Relaxed structures: Ba5BiAs2

One point defect at a time was put into Ba5BiAs2: Ba vacancy (4-fold site); Bi vacancy. The perfect cell has 32 atoms. Its lattice was held, and the atoms relaxed.

Ba5BiAs2 (I4/mcm), relaxed in r2SCAN (VASP):
{"group": "I4/mcm", "cell": {"a": 9.065, "c": 15.669}, "sites": [["As", "8h", 0.1555, 0.3445, 0], ["Ba", "4c", 0, 0, 0], ["Ba", "16l", 0.1537, 0.3463, 0.3672], ["Bi", "4a", 0, 0, 0.25]]}

Ba5BiAs2 (started in I4/mcm), relaxed in PBEsol (VASP) (doubtful: it relaxed to a cell whose proportions differ from the given one's by over 8%):
{"group": "Fmmm", "cell": {"a": 12.594, "b": 12.594, "c": 15.297}, "sites": [["As", "8g", 0.1533, 0, 0], ["As", "8h", 0, 0.1532, 0.5], ["Ba", "8e", 0.25, 0.25, 0], ["Ba", "16m", 0, 0.1541, 0.1338], ["Ba", "16n", 0.1545, 0, 0.3661], ["Bi", "8f", 0.25, 0.25, 0.25]]}

A neutral Ba vacancy (4-fold site) in Ba5BiAs2 (I4/mcm), 32-atom cell, relaxed in r2SCAN (VASP):
{"group": "C2/m", "cell": {"a": 12.82, "b": 15.669, "c": 12.82, "beta": 90.0}, "sites": [["As", "4i", 0.0981, 0.5, 0.7483], ["As", "4i", 0.0993, 0, 0.2608], ["As", "4i", 0.2392, 0.5, 0.1008], ["As", "4i", 0.2492, 0.5, 0.4038], ["Ba", "2b", 0, 0.5, 0], ["Ba", "2c", 0, 0, 0.5], ["Ba", "2d", 0, 0.5, 0.5], ["Ba", "8j", 0.0907, 0.3674, 0.2493], ["Ba", "8j", 0.0926, 0.1251, 0.7682], ["Ba", "8j", 0.2333, 0.1252, 0.0904], ["Ba", "8j", 0.2497, 0.1327, 0.4067], ["Bi", "4g", 0, 0.259, 0], ["Bi", "4h", 0, 0.2501, 0.5]]}

A neutral Ba vacancy (4-fold site) in Ba5BiAs2 (I4/mcm), 32-atom cell, relaxed in PBEsol (VASP) (doubtful: it relaxed to a cell whose proportions differ from the given one's by over 8%):
{"group": "C2/m", "cell": {"a": 12.594, "b": 15.297, "c": 12.594, "beta": 90.0}, "sites": [["As", "4i", 0.1003, 0.5, 0.7486], ["As", "4i", 0.1019, 0, 0.2605], ["As", "4i", 0.2394, 0.5, 0.1035], ["As", "4i", 0.2494, 0.5, 0.4016], ["Ba", "2b", 0, 0.5, 0], ["Ba", "2c", 0, 0, 0.5], ["Ba", "2d", 0, 0.5, 0.5], ["Ba", "8j", 0.0903, 0.3657, 0.2496], ["Ba", "8j", 0.0919, 0.1268, 0.7668], ["Ba", "8j", 0.2345, 0.1268, 0.0896], ["Ba", "8j", 0.2498, 0.1345, 0.4073], ["Bi", "4g", 0, 0.2589, 0], ["Bi", "4h", 0, 0.2494, 0.5]]}

A neutral Bi vacancy in Ba5BiAs2 (I4/mcm), 32-atom cell, relaxed in r2SCAN (VASP):
{"group": "C222", "cell": {"a": 12.82, "b": 15.669, "c": 12.82}, "sites": [["As", "4k", 0.25, 0.25, 0.5893], ["As", "4k", 0.25, 0.25, 0.9046], ["As", "8l", 0.0921, 0.2511, 0.2476], ["Ba", "4g", 0, 0.2825, 0], ["Ba", "4h", 0, 0.2355, 0.5], ["Ba", "8l", 0.0998, 0.1189, 0.7576], ["Ba", "8l", 0.1007, 0.3814, 0.7318], ["Ba", "8l", 0.2282, 0.1193, 0.0958], ["Ba", "8l", 0.2454, 0.3817, 0.396], ["Bi", "2a", 0, 0, 0], ["Bi", "2c", 0, 0.5, 0.5], ["Bi", "2d", 0, 0, 0.5]]}

A neutral Bi vacancy in Ba5BiAs2 (I4/mcm), 32-atom cell, relaxed in PBEsol (VASP) (doubtful: it relaxed to a cell whose proportions differ from the given one's by over 8%):
{"group": "C222", "cell": {"a": 12.594, "b": 15.297, "c": 12.594}, "sites": [["As", "4k", 0.25, 0.25, 0.5943], ["As", "4k", 0.25, 0.25, 0.904], ["As", "8l", 0.0953, 0.2511, 0.2485], ["Ba", "4g", 0, 0.2579, 0], ["Ba", "4h", 0, 0.2429, 0.5], ["Ba", "8l", 0.0971, 0.1163, 0.752], ["Ba", "8l", 0.1005, 0.3818, 0.7391], ["Ba", "8l", 0.2385, 0.1175, 0.0983], ["Ba", "8l", 0.2478, 0.3832, 0.4003], ["Bi", "2a", 0, 0, 0], ["Bi", "2c", 0, 0.5, 0.5], ["Bi", "2d", 0, 0, 0.5]]}
